Relaxed structures from a DFT study of these cases:
- tetrakis(ethylmethylamido)hafnium adsorbed on a full inhibitor layer of butylphosphonic acid (bound by BuPO3H2 + OH* → PC4H10O3* + H2O; 3.4 per nm²) on amorphous SiO2 with 4.1 OH per nm²
- the reaction [C4H9O3P]H* + Hf(NEtMe)4 → [C4H9O3P]Hf(NEtMe)3* + HNEtMe (Hf(NEtMe)4 = tetrakis(ethylmethylamido)hafnium) at a full inhibitor layer of butylphosphonic acid (bound by BuPO3H2 + OH* → PC4H10O3* + H2O; 3.4 per nm²) on amorphous SiO2 with 4.1 OH per nm²
- the reaction O-H* + Hf(NEtMe)4 → O-Hf(NEtMe)3* + HNEtMe (Hf(NEtMe)4 = tetrakis(ethylmethylamido)hafnium) at a full inhibitor layer of butylphosphonic acid (bound by BuPO3H2 + OH* → PC4H10O3* + H2O; 3.4 per nm²) on amorphous SiO2 with 4.1 OH per nm²
- tetrakis(ethylmethylamido)hafnium adsorbed on a full inhibitor layer of butylphosphonic acid (bound by BuPO3H2 + OH* → PC4H10O3* + H2O; 3.4 per nm²), less one molecule per cell, on amorphous SiO2 with 4.1 OH per nm²
- the reaction O-H* + Hf(NEtMe)4 → O-Hf(NEtMe)3* + HNEtMe (Hf(NEtMe)4 = tetrakis(ethylmethylamido)hafnium) at a full inhibitor layer of butylphosphonic acid (bound by BuPO3H2 + OH* → PC4H10O3* + H2O; 3.4 per nm²), less one molecule per cell, on amorphous SiO2 with 4.1 OH per nm²
- the reaction [C4H9O3P]H* + Hf(NEtMe)4 → [C4H9O3P]Hf(NEtMe)3* + HNEtMe (Hf(NEtMe)4 = tetrakis(ethylmethylamido)hafnium) at a full inhibitor layer of butylphosphonic acid (bound by BuPO3H2 + OH* → PC4H10O3* + H2O; 3.4 per nm²), less one molecule per cell, on amorphous SiO2 with 4.1 OH per nm²

They can include metastable forms and reference structures, such as a clean host or a free molecule. Learned potentials proposed many of the starting structures, and made any amorphous part.

A slab (C32H89HfN4O70P5Si29), relaxed in r2SCAN+rVV10 with the first 34 atoms held:
230
Lattice="12.0481 0 0 -0.1842 12.0409 0 0 0 32.5" pbc="T T F"
H 6.495 8.504 6
H 1.397 2.37 6.221
H 5.891 4.253 6.189
H 11.44 11.547 6.236
O 0.269 11.591 6.618
O 0.771 2.226 6.933
O 8.161 3.645 7.092
H 10.633 4.226 7.212
Si 6.606 3.958 7.436
Si 6.571 8.685 7.449
Si 0.771 0.764 7.654
O 7.192 10.182 7.744
H 2.94 4.14 7.884
Si 9.444 3.98 8.027
O 5.941 2.668 8.148
O 7.549 7.546 8.092
O 5.076 8.57 8.086
O 2.237 0.405 8.21
O 6.488 5.182 8.481
O 9.145 0.083 8.704
O 11.695 0.874 8.784
O 9.067 5.368 8.81
O 3.884 10.753 8.875
O 9.703 2.679 8.951
Si 7.654 6.183 8.968
Si 7.948 10.878 9.001
Si 3.326 0.06 9.347
Si 10.2 1.178 9.301
Si 4.285 9.267 9.312
O 8.806 9.659 9.647
O 2.968 8.441 9.835
O 6.863 11.426 10.101
O 5.329 9.28 10.562
O 2.308 11.819 10.685
Si 2.992 4.302 9.332
O 2.973 5.895 9.482
O 4.468 1.167 9.662
Si 5.349 2.525 9.66
O 4.365 3.754 9.983
O 1.785 3.595 10.153
O 7.303 6.476 10.51
Si 2.839 7.031 10.593
O 6.51 2.654 10.798
O 10.318 1.091 10.901
Si 9.204 9.487 11.214
O 1.404 6.817 11.328
O 11.718 3.26 11.548
O 10.685 10.031 11.468
O 4.133 7.037 11.582
Si 1.283 3.312 11.671
O 9.024 7.974 11.735
Si 7.105 11.48 11.715
O 9.022 3.168 11.772
Si 10.437 2.353 11.926
Si 7.692 7.072 11.949
Si 4.991 8.387 11.916
Si 7.584 2.449 11.992
Si 2.008 0.306 12.128
O 7.9 0.876 12.059
O 8.189 10.369 12.099
O 1.984 1.938 12.214
O 0.313 11.864 12.31
O 6.429 7.943 12.525
O 1.666 4.576 12.647
Si 1.14 6.112 12.772
Si 11.439 10.635 12.761
O 5.889 11.269 12.773
O 4.002 9.249 12.865
O 8.078 5.885 12.956
O 0.322 9.399 13.239
O 2.731 11.607 13.258
O 10.727 1.792 13.391
O 11.663 6.124 13.364
O 7.023 2.816 13.486
H 5.637 4.372 13.506
O 5.344 5.271 13.731
O 1.883 7.156 13.79
Si 3.357 10.271 13.944
O 10.42 11.243 13.873
Si 1.109 8.503 14.328
Si 5.913 11.347 14.414
Si 10.267 0.689 14.474
Si 8.514 5.566 14.474
O 9.232 4.147 14.578
H 4.23 7.388 14.672
O 8.713 1.013 14.75
Si 7.372 1.908 14.834
O 6.17 0.823 14.913
Si 11.239 6.54 14.892
O 2.284 9.468 14.871
O 4.53 10.724 14.946
O 9.615 6.717 14.96
O 7.131 10.442 14.992
P 5.594 5.587 15.266
O -0.064 7.939 15.31
O 7.18 5.733 15.414
H 9.586 3.918 15.509
C 4.894 7.215 15.523
H 5.701 7.95 15.478
H 8.745 8.083 15.735
O 11.164 1.008 15.775
H 1.26 11.616 15.819
O 11.764 5.43 15.945
O 7.327 2.823 16.155
O 5.016 4.568 16.157
O 7.988 8.464 16.219
P 7.898 10.033 16.323
H 0.065 10.465 16.434
O 9.223 10.694 16.398
C 0.708 11.308 16.712
H 3.25 6.623 16.781
C 4.092 7.323 16.827
O 10.119 3.79 16.916
H 3.664 8.331 16.866
H 3.508 11.722 17.032
P 11.847 0.61 17.14
H 5.022 3.274 17.1
P 11.188 4.758 17.288
H 5.909 9.739 17.571
H 9.888 11.553 17.567
O 5.331 2.505 17.651
P 6.902 2.488 17.677
H 9.918 6.716 17.667
H 2.003 9.911 17.717
C 6.846 10.282 17.728
O 0.539 1.736 17.75
C 1.674 10.949 17.847
H 6.63 11.355 17.795
H 2.751 0.866 17.914
H 0.448 3.137 17.907
H 7.388 4.803 17.913
C 2.891 11.866 17.925
O 0.366 4.175 18.005
O 10.722 0.078 18.079
H 5.321 6.062 18.062
C 4.878 7.06 18.108
O 7.435 1.205 18.157
H 0.399 7.263 18.181
H 5.713 7.764 18.187
C 10.599 6.12 18.288
C 7.474 3.933 18.572
H 8.541 3.763 18.737
H 10.776 8.931 18.693
H 1.136 10.977 18.8
C 11.682 6.997 18.92
H 7.892 8.769 18.879
C 7.584 9.816 18.993
H 9.974 5.677 19.07
H 8.502 10.403 19.1
H 4.795 0.188 19.192
H 3.261 3.461 19.212
H 4.032 10.558 19.228
C 3.716 11.604 19.174
H 3.196 6.399 19.3
C 3.985 7.155 19.338
H 3.504 8.135 19.407
C 11.085 8.271 19.513
H 10.846 2.177 19.605
H 5.686 4.4 19.686
H 0.142 6.414 19.694
H 2.012 2.42 19.891
C 6.737 4.17 19.888
H 0.985 9.099 19.995
C 2.671 3.263 20.11
H 7.334 6.226 20.096
H 10.167 8.021 20.059
H 3.135 11.818 20.076
H 5.838 9.383 20.177
H 0.387 0.494 20.26
H 8.535 1.876 20.317
H 2.041 4.142 20.287
H 4.551 6.999 20.258
C 6.765 9.959 20.269
C -0.005 8.999 20.446
H 6.474 11.006 20.393
H 6.735 3.255 20.491
C 10.612 2.405 20.654
H 10.453 3.491 20.704
C 7.366 5.303 20.692
H 11.68 10.001 20.681
H 8.427 5.079 20.856
H 9.479 0.597 21.033
C 9.327 1.678 21.039
H 4.198 2.084 21.054
C 0.16 0.706 21.315
C 3.58 2.968 21.29
H 4.296 3.799 21.418
H 1.586 6.626 21.397
H 7.852 8.436 21.365
H 0.117 8.455 21.383
N 11.748 2.071 21.498
C 7.553 9.482 21.481
H 8.463 10.073 21.614
H 11.292 12.002 21.657
H 11.072 6.312 21.841
H 1.081 0.531 21.887
H 5.624 5.754 21.909
H 8.994 1.969 22.039
C 6.685 5.523 22.035
H 2.664 5.532 22.275
C 1.723 6.083 22.344
H 6.968 9.561 22.399
N 2.861 2.76 22.532
N 0.623 5.182 22.632
H 7.139 6.348 22.587
H 6.752 4.626 22.654
Hf 0.864 3.145 22.772
H 10.132 4.135 22.774
C 11.42 5.893 22.803
H 1.838 6.842 23.134
H 4.294 1.437 23.358
C 10.326 5.017 23.394
H 9.388 5.569 23.469
H 11.573 6.763 23.465
C 3.77 2.376 23.593
H 4.546 3.141 23.759
H 11.796 0.607 24.128
H 10.6 4.669 24.391
H 9.76 1.959 24.539
H 3.231 2.232 24.531
N 0.431 2.501 24.653
C 11.761 1.283 24.989
C 10.3 1.504 25.372
H 1.33 4.195 25.505
H 9.816 0.555 25.616
H 0.232 0.764 25.811
C 0.764 3.309 25.809
H 10.204 2.158 26.24
H 11.927 3.668 26.354
H 1.384 2.751 26.526

A slab (C32H89HfN4O70P5Si29), relaxed in r2SCAN+rVV10 with the first 34 atoms held:
230
Lattice="12.0481 0 0 -0.1842 12.0409 0 0 0 32.5" pbc="T T F"
H 6.495 8.504 6
H 1.397 2.37 6.221
H 5.891 4.253 6.189
H 11.44 11.547 6.236
O 0.269 11.591 6.618
O 0.771 2.226 6.933
O 8.161 3.645 7.092
H 10.633 4.226 7.212
Si 6.606 3.958 7.436
Si 6.571 8.685 7.449
Si 0.771 0.764 7.654
O 7.192 10.182 7.744
H 2.94 4.14 7.884
Si 9.444 3.98 8.027
O 5.941 2.668 8.148
O 7.549 7.546 8.092
O 5.076 8.57 8.086
O 2.237 0.405 8.21
O 6.488 5.182 8.481
O 9.145 0.083 8.704
O 11.695 0.874 8.784
O 9.067 5.368 8.81
O 3.884 10.753 8.875
O 9.703 2.679 8.951
Si 7.654 6.183 8.968
Si 7.948 10.878 9.001
Si 3.326 0.06 9.347
Si 10.2 1.178 9.301
Si 4.285 9.267 9.312
O 8.806 9.659 9.647
O 2.968 8.441 9.835
O 6.863 11.426 10.101
O 5.329 9.28 10.562
O 2.308 11.819 10.685
Si 2.996 4.304 9.334
O 3.025 5.899 9.474
O 4.477 1.158 9.661
Si 5.353 2.518 9.661
O 4.358 3.734 9.99
O 1.771 3.638 10.165
O 7.299 6.475 10.51
Si 2.852 7.029 10.583
O 6.518 2.651 10.801
O 10.315 1.075 10.903
Si 9.196 9.478 11.211
O 1.404 6.815 11.278
O 10.688 10.01 11.415
O 11.713 3.224 11.579
O 4.122 7.048 11.604
Si 1.274 3.329 11.682
O 9.013 7.969 11.743
Si 7.099 11.474 11.715
O 9.041 3.145 11.799
Si 4.981 8.401 11.926
O 7.915 0.863 12.049
Si 10.445 2.306 11.964
Si 7.599 2.433 11.986
Si 7.677 7.071 11.953
Si 1.999 0.331 12.114
O 8.178 10.358 12.099
O 2.002 1.961 12.205
O 0.295 11.899 12.247
O 6.414 7.939 12.531
O 1.608 4.603 12.659
Si 1.098 6.146 12.725
Si 11.474 10.626 12.679
O 5.872 11.311 12.771
O 4.006 9.274 12.882
O 8.037 5.882 12.97
O 0.418 9.421 13.109
O 11.591 6.257 13.223
O 2.699 11.628 13.254
O 10.728 1.728 13.433
O 7.05 2.771 13.499
H 5.765 4.117 13.764
O 1.854 7.163 13.764
O 10.456 11.17 13.812
Si 3.332 10.302 13.943
O 5.313 4.952 13.992
Si 1.106 8.534 14.267
Si 5.889 11.347 14.416
Si 10.284 0.57 14.482
O 9.288 4.173 14.535
Si 8.527 5.574 14.474
O 8.724 0.902 14.732
H 4.172 7.1 14.655
Si 7.431 1.849 14.824
Si 11.217 6.624 14.779
O 2.257 9.495 14.867
O 7.055 10.357 14.939
O 6.203 0.807 14.976
O 9.604 6.736 14.965
O 4.482 10.786 14.953
O -0.12 8.032 15.212
H 9.721 3.935 15.42
P 5.645 5.463 15.452
O 7.224 5.723 15.456
C 4.808 7.05 15.543
H 5.552 7.847 15.475
O 11.919 5.501 15.693
O 11.145 0.811 15.826
H 8.594 7.985 15.915
O 7.51 2.822 16.11
P 7.899 10.007 16.25
O 9.269 10.53 16.162
H 0.682 10.812 16.201
O 7.824 8.428 16.317
O 0.954 3.492 16.509
O 5.247 4.548 16.54
H 3.294 8.031 16.708
O 10.445 3.765 16.786
P 11.796 4.399 16.825
C 3.959 7.168 16.814
H 3.323 6.281 16.895
H 0.863 2.568 17.003
H 11.35 10.106 17.035
C 0.125 10.813 17.144
P 11.629 0.399 17.274
H 2.989 10.625 17.325
H 5.366 3.143 17.434
H 5.918 10.127 17.56
H 6.869 11.617 17.613
O 0.584 1.406 17.735
P 7.374 2.603 17.687
H 7.808 4.946 17.704
C 6.933 10.526 17.652
H 11.288 7.208 17.845
H 2.517 0.114 17.875
O 5.833 2.407 17.913
H 9.573 0.816 18.127
H 5.606 6.61 18.094
C 4.776 7.325 18.093
H 5.23 8.319 18.114
O 10.415 0.269 18.225
O 8.13 1.42 18.158
C 2.456 11.107 18.153
C 0.077 5.276 18.346
H 1.119 5.61 18.298
H 1.186 9.369 18.33
C 1.079 10.46 18.295
C 7.885 4.145 18.442
H 10.153 6.123 18.64
C 11.198 6.455 18.638
H 3.155 3.584 18.74
H 8.946 4.017 18.669
H 8.658 10.425 18.928
H 7.627 9.003 19.019
C 7.614 10.098 18.957
H 0.027 4.533 19.15
C 3.924 7.114 19.335
H 3.028 7.742 19.308
H 0.631 10.745 19.253
H 4.254 11.511 19.286
H 6.055 4.743 19.414
H 3.594 6.074 19.405
C 3.285 11.028 19.425
H 1.948 2.568 19.528
H 10.716 9.059 19.518
H 10.876 2.45 19.721
C 2.72 3.32 19.707
C 7.079 4.483 19.697
H 3.464 9.994 19.734
H 7.698 6.534 19.867
C 11.535 7.102 19.978
H 0.538 7.413 19.965
H 2.235 4.222 20.1
H 6.908 11.767 20.101
H 0.453 0.665 20.167
H 4.238 1.9 20.249
H 4.467 7.357 20.25
C 6.948 10.677 20.199
H 6.995 3.604 20.345
C 10.646 8.294 20.296
H 5.913 10.328 20.258
H 2.78 11.539 20.25
H 9.598 7.994 20.366
C 7.704 5.627 20.485
C 3.786 2.816 20.663
H 4.607 3.551 20.716
H 8.758 5.397 20.681
H 8.637 2.401 20.785
C 10.788 2.67 20.798
H 11.459 6.346 20.768
H 10.718 3.761 20.892
C 0.268 0.838 21.234
H 9.522 0.954 21.214
H 10.922 8.759 21.245
C 9.507 2.038 21.333
H 8.735 10.615 21.425
N 11.981 2.232 21.495
C 7.692 10.292 21.47
H 11.537 0.139 21.567
H 5.928 6.108 21.638
H 7.691 9.208 21.612
H 1.186 0.56 21.772
C 6.984 5.881 21.802
H 2.088 6.803 21.767
H 3.19 5.421 21.913
N 3.276 2.57 22
H 7.427 6.716 22.349
H 4.632 0.997 22.417
H 9.381 2.268 22.394
H 7.034 4.998 22.444
C 2.406 5.981 22.427
H 7.237 10.744 22.352
Hf 1.39 3.065 22.636
C 4.299 1.964 22.829
N 1.295 5.117 22.778
H 5.194 2.604 22.902
H 10.596 4.736 22.867
H 0.009 6.764 22.951
H 2.861 6.444 23.318
C 0.288 5.858 23.516
H 3.929 1.785 23.84
C 11.086 5.039 23.796
H 11.672 0.95 24.098
H 11.325 4.135 24.366
H 10.369 5.619 24.379
N 1.191 2.251 24.486
H 0.707 6.222 24.469
H 1.467 11.57 24.457
C 0.32 1.171 24.914
H 2.513 3.717 25.205
C 0.875 11.934 25.3
C 1.943 2.855 25.57
H 0.167 11.155 25.588
H 11.753 1.505 25.767
H 2.666 2.167 26.028
H 1.733 0.054 26.142
H 1.279 3.217 26.37

A slab (C32H89HfN4O70P5Si29), relaxed in r2SCAN+rVV10 with the first 34 atoms held:
230
Lattice="12.0481 0 0 -0.1842 12.0409 0 0 0 32.5" pbc="T T F"
H 6.495 8.504 6
H 1.397 2.37 6.221
H 5.891 4.253 6.189
H 11.44 11.547 6.236
O 0.269 11.591 6.618
O 0.771 2.226 6.933
O 8.161 3.645 7.092
H 10.633 4.226 7.212
Si 6.606 3.958 7.436
Si 6.571 8.685 7.449
Si 0.771 0.764 7.654
O 7.192 10.182 7.744
H 2.94 4.14 7.884
Si 9.444 3.98 8.027
O 5.941 2.668 8.148
O 7.549 7.546 8.092
O 5.076 8.57 8.086
O 2.237 0.405 8.21
O 6.488 5.182 8.481
O 9.145 0.083 8.704
O 11.695 0.874 8.784
O 9.067 5.368 8.81
O 3.884 10.753 8.875
O 9.703 2.679 8.951
Si 7.654 6.183 8.968
Si 7.948 10.878 9.001
Si 3.326 0.06 9.347
Si 10.2 1.178 9.301
Si 4.285 9.267 9.312
O 8.806 9.659 9.647
O 2.968 8.441 9.835
O 6.863 11.426 10.101
O 5.329 9.28 10.562
O 2.308 11.819 10.685
Si 2.995 4.305 9.336
O 2.999 5.899 9.485
O 4.475 1.162 9.663
Si 5.353 2.522 9.66
O 4.364 3.744 9.988
O 1.78 3.622 10.166
O 7.306 6.469 10.514
Si 2.843 7.033 10.594
O 6.527 2.657 10.791
O 10.32 1.073 10.902
Si 9.196 9.48 11.214
O 1.403 6.826 11.312
O 10.686 10.013 11.434
O 11.72 3.23 11.572
O 4.124 7.047 11.602
Si 1.282 3.325 11.685
O 9.017 7.969 11.743
Si 7.099 11.477 11.711
O 9.054 3.144 11.794
Si 4.983 8.399 11.927
O 7.911 0.867 12.048
Si 10.458 2.306 11.959
Si 7.608 2.439 11.974
Si 7.683 7.069 11.957
Si 2 0.323 12.119
O 8.177 10.362 12.099
O 1.998 1.953 12.213
O 0.298 11.885 12.265
O 6.418 7.94 12.528
O 1.622 4.599 12.661
Si 11.473 10.617 12.703
O 5.86 11.307 12.749
Si 1.109 6.14 12.756
O 4.008 9.265 12.891
O 8.051 5.89 12.983
O 0.414 9.407 13.129
O 11.61 6.226 13.286
O 2.706 11.619 13.253
O 10.76 1.722 13.42
O 7.06 2.795 13.482
H 5.765 4.179 13.658
O 1.862 7.159 13.797
O 10.458 11.159 13.849
O 5.348 5.028 13.894
Si 3.337 10.296 13.95
Si 1.111 8.533 14.293
Si 5.893 11.35 14.391
Si 10.302 0.584 14.484
O 9.321 4.191 14.546
Si 8.536 5.581 14.49
O 8.745 0.935 14.708
H 4.122 7.105 14.741
Si 7.44 1.862 14.797
Si 11.215 6.625 14.831
O 6.216 0.814 14.937
O 2.264 9.497 14.884
O 7.077 10.366 14.9
O 9.598 6.76 14.98
O 4.495 10.787 14.95
O -0.114 8.036 15.242
H 5.635 7.815 15.322
H 9.722 3.934 15.439
P 5.641 5.448 15.392
O 7.226 5.684 15.466
C 4.873 7.06 15.535
O 11.183 0.828 15.814
O 11.871 5.536 15.813
H 8.648 8.089 15.922
O 7.51 2.823 16.092
P 7.821 10.079 16.288
O 9.138 10.73 16.334
O 5.181 4.474 16.401
O 7.876 8.499 16.354
H 0.864 10.783 16.513
O 0.943 3.57 16.671
O 10.414 3.737 16.831
H 11.253 10.205 16.766
P 11.737 4.42 16.933
C 4.216 7.299 16.899
H 3.766 8.299 16.88
H 3.394 6.585 17.028
H 0.894 2.6 17.092
C 0.014 10.792 17.203
P 11.676 0.442 17.266
H 5.3 3.051 17.297
H 5.736 9.929 17.411
H 6.398 11.567 17.404
P 7.3 2.508 17.643
C 6.651 10.514 17.562
O 0.753 1.343 17.654
O 5.749 2.307 17.782
H 7.604 4.858 17.827
H 6.045 7.812 17.919
H 9.56 0.833 18.034
H 10.958 7.158 17.97
O 8.038 1.298 18.074
C 5.163 7.189 18.089
H 5.523 6.16 18.163
O 10.491 0.529 18.261
H 2.57 10.412 18.412
H 3.049 2.988 18.493
C 7.757 4.009 18.499
C 11.949 5.301 18.478
H 0.913 5.722 18.47
H 0.472 9.128 18.469
C 0.431 10.22 18.565
H 8.831 3.931 18.688
H 9.901 5.963 18.706
C 10.91 6.388 18.752
C 7.211 10.343 18.975
H 8.189 10.83 19.032
C 1.771 10.718 19.1
H 1.783 11.81 19.11
H 7.371 9.279 19.185
H 11.937 4.543 19.27
H 4.107 8.613 19.335
H 11.695 10.429 19.301
C 4.475 7.585 19.385
C 2.766 3.185 19.527
H 1.706 2.931 19.618
H 5.909 4.352 19.562
H 3.614 6.94 19.578
H 10.05 8.867 19.621
H 2.888 4.258 19.714
C 6.966 4.19 19.796
H 6.156 12.011 19.807
H 7.388 6.276 20.036
H 5.298 10.487 19.954
C 6.289 10.947 20.028
H 10.454 2.502 20.094
C 11.128 7.048 20.111
H 0.087 7.48 20.139
H 0.17 0.827 20.225
H 3.515 1.295 20.238
H 5.144 7.513 20.246
H 4.673 2.606 20.327
H 7.003 3.27 20.39
C 10.094 8.122 20.42
C 3.612 2.369 20.487
H 9.097 7.689 20.52
H 2.078 9.084 20.503
C 2.042 10.177 20.498
C 7.485 5.356 20.626
H 8.558 5.222 20.81
H 11.117 6.275 20.889
H 2.992 10.542 20.897
C 10.632 2.854 21.123
H 10.599 3.95 21.093
H 1.252 10.48 21.191
C 0.192 1.044 21.299
H 10.327 8.644 21.35
C 6.841 10.768 21.435
H 2.154 6.914 21.495
H 7.822 11.242 21.527
N 11.951 2.448 21.566
H 3.246 5.518 21.623
H 1.2 0.789 21.66
H 8.536 2.678 21.68
H 6.962 9.708 21.68
H 11.543 0.358 21.804
H 5.672 5.602 21.792
N 3.276 2.602 21.882
C 6.748 5.5 21.95
C 9.515 2.348 22.035
H 9.496 1.257 22.069
C 2.527 6.129 22.173
H 6.184 11.213 22.185
H 7.091 6.374 22.507
H 4.299 0.872 22.569
H 5.266 2.356 22.561
Hf 1.459 3.257 22.585
H 6.904 4.619 22.578
C 4.253 1.962 22.742
N 1.443 5.313 22.684
H 0.22 7.005 22.849
H 10.745 5.038 23.02
H 3.075 6.641 22.981
H 9.658 2.718 23.053
C 0.519 6.129 23.45
H 4.014 2.115 23.797
C 11.322 5.375 23.885
H 11.772 1.206 24.144
H 1.027 6.542 24.34
H 1.59 11.84 24.388
N 1.296 2.52 24.47
H 11.58 4.495 24.483
H 10.675 6.014 24.489
C 0.455 1.428 24.928
H 2.622 4.004 25.136
C 1.225 0.152 25.265
C 2.071 3.14 25.526
H 0.358 11.402 25.585
H 11.925 1.749 25.812
H 2.812 2.463 25.975
H 1.944 0.315 26.071
H 1.424 3.507 26.34

A slab (C20H57O70P5Si29), relaxed in r2SCAN+rVV10 with the first 34 atoms held:
181
Lattice="12.0481 0 0 -0.1842 12.0409 0 0 0 30" pbc="T T F"
H 6.495 8.504 6
H 1.397 2.37 6.221
H 5.891 4.253 6.189
H 11.44 11.547 6.236
O 0.269 11.591 6.618
O 0.771 2.226 6.933
O 8.161 3.645 7.092
H 10.633 4.226 7.212
Si 6.606 3.958 7.436
Si 6.571 8.685 7.449
Si 0.771 0.764 7.654
O 7.192 10.182 7.744
H 2.94 4.14 7.884
Si 9.444 3.98 8.027
O 5.941 2.668 8.148
O 7.549 7.546 8.092
O 5.076 8.57 8.086
O 2.237 0.405 8.21
O 6.488 5.182 8.481
O 9.145 0.083 8.704
O 11.695 0.874 8.784
O 9.067 5.368 8.81
O 3.884 10.753 8.875
O 9.703 2.679 8.951
Si 7.654 6.183 8.968
Si 7.948 10.878 9.001
Si 3.326 0.06 9.346
Si 10.2 1.178 9.301
Si 4.285 9.267 9.312
O 8.806 9.659 9.647
O 2.968 8.441 9.835
O 6.863 11.426 10.101
O 5.329 9.28 10.562
O 2.308 11.819 10.685
Si 2.996 4.306 9.335
O 2.999 5.9 9.483
O 4.473 1.163 9.663
Si 5.352 2.522 9.66
O 4.365 3.746 9.986
O 1.782 3.625 10.166
O 7.309 6.466 10.516
Si 2.844 7.033 10.593
O 6.523 2.658 10.791
O 10.319 1.077 10.902
Si 9.197 9.481 11.214
O 1.404 6.823 11.311
O 10.685 10.015 11.44
O 11.718 3.239 11.561
O 4.125 7.046 11.6
Si 1.28 3.328 11.683
O 9.015 7.972 11.741
Si 7.102 11.479 11.71
O 9.05 3.15 11.788
Si 10.455 2.317 11.95
Si 4.983 8.398 11.926
O 7.911 0.87 12.048
Si 7.605 2.443 11.974
Si 7.684 7.07 11.959
Si 1.999 0.323 12.118
O 8.181 10.366 12.099
O 1.992 1.954 12.211
O 0.298 11.883 12.27
O 6.418 7.939 12.528
O 1.618 4.598 12.664
Si 11.468 10.619 12.711
O 5.862 11.304 12.743
Si 1.108 6.142 12.758
O 4.006 9.263 12.887
O 8.055 5.898 12.992
O 0.404 9.407 13.142
O 11.611 6.228 13.293
O 2.708 11.621 13.252
O 10.761 1.737 13.411
O 7.064 2.8 13.483
H 5.769 4.18 13.667
O 1.865 7.163 13.794
O 5.352 5.029 13.905
Si 3.339 10.297 13.947
O 10.456 11.169 13.857
Si 1.113 8.533 14.298
Si 5.898 11.351 14.384
Si 10.306 0.603 14.476
Si 8.537 5.586 14.5
O 9.309 4.189 14.553
O 8.748 0.938 14.706
Si 7.442 1.864 14.797
Si 11.221 6.621 14.841
H 4.117 7.088 14.751
O 6.216 0.816 14.925
O 2.267 9.5 14.883
O 7.094 10.382 14.898
O 4.502 10.784 14.943
O 9.605 6.756 14.997
O -0.105 8.031 15.254
H 9.73 3.936 15.44
P 5.643 5.442 15.406
H 5.607 7.811 15.373
O 7.224 5.697 15.476
C 4.851 7.043 15.559
O 11.183 0.845 15.806
O 11.886 5.522 15.81
H 8.608 8.101 15.989
O 7.505 2.807 16.105
P 7.772 10.089 16.32
O 5.198 4.456 16.409
O 7.815 8.507 16.383
O 9.09 10.729 16.435
H 0.851 10.79 16.518
O 10.429 3.722 16.813
H 11.227 10.254 16.775
O 0.967 3.676 16.929
C 4.16 7.254 16.911
H 3.698 8.248 16.894
P 11.71 4.47 16.989
H 3.345 6.529 17.012
H 0.909 2.633 17.223
C 0.002 10.824 17.208
P 11.709 0.488 17.252
H 5.289 2.999 17.316
H 5.623 9.94 17.297
H 6.277 11.578 17.325
C 6.521 10.528 17.515
O 0.831 1.356 17.582
P 7.297 2.458 17.649
O 5.745 2.258 17.793
H 10.874 7.301 17.782
H 7.457 4.797 17.885
H 9.601 0.847 18.037
H 5.97 7.764 17.962
O 8.034 1.241 18.056
C 5.084 7.143 18.121
H 5.439 6.113 18.203
O 10.559 0.662 18.273
H 9.689 6.165 18.41
C 7.754 3.951 18.512
C 11.733 5.449 18.491
H 0.464 9.158 18.462
H 2.536 10.48 18.461
H 8.845 3.95 18.565
H 0.697 5.854 18.594
C 10.695 6.567 18.577
C 0.402 10.247 18.571
C 6.951 10.374 18.971
C 1.721 10.76 19.14
H 7.928 10.843 19.115
H 9.773 9.081 19.183
H 7.064 9.312 19.211
H 1.716 11.851 19.17
H 11.599 4.733 19.31
H 4.007 8.571 19.344
H 11.646 10.435 19.29
C 4.383 7.547 19.408
H 3.528 6.895 19.609
H 6.086 0.044 19.72
H 4.94 10.623 19.688
H 6.022 4.023 19.8
C 7.112 4.06 19.896
H 7.247 6.195 19.939
C 10.742 7.287 19.921
C 5.939 11.009 19.917
H 8.69 7.959 19.998
C 9.695 8.384 20.021
H 11.743 7.706 20.068
H 5.052 7.493 20.27
H 7.399 3.2 20.512
H 1.972 9.107 20.533
C 1.974 10.2 20.534
C 7.515 5.354 20.59
H 8.605 5.384 20.693
H 10.6 6.558 20.727
H 9.793 8.958 20.945
H 2.935 10.529 20.933
H 1.198 10.53 21.227
C 6.275 10.746 21.377
H 6.299 9.672 21.586
H 7.258 11.152 21.63
H 5.771 5.521 21.866
C 6.86 5.527 21.952
H 5.543 11.2 22.048
H 7.154 6.47 22.418
H 7.143 4.718 22.629
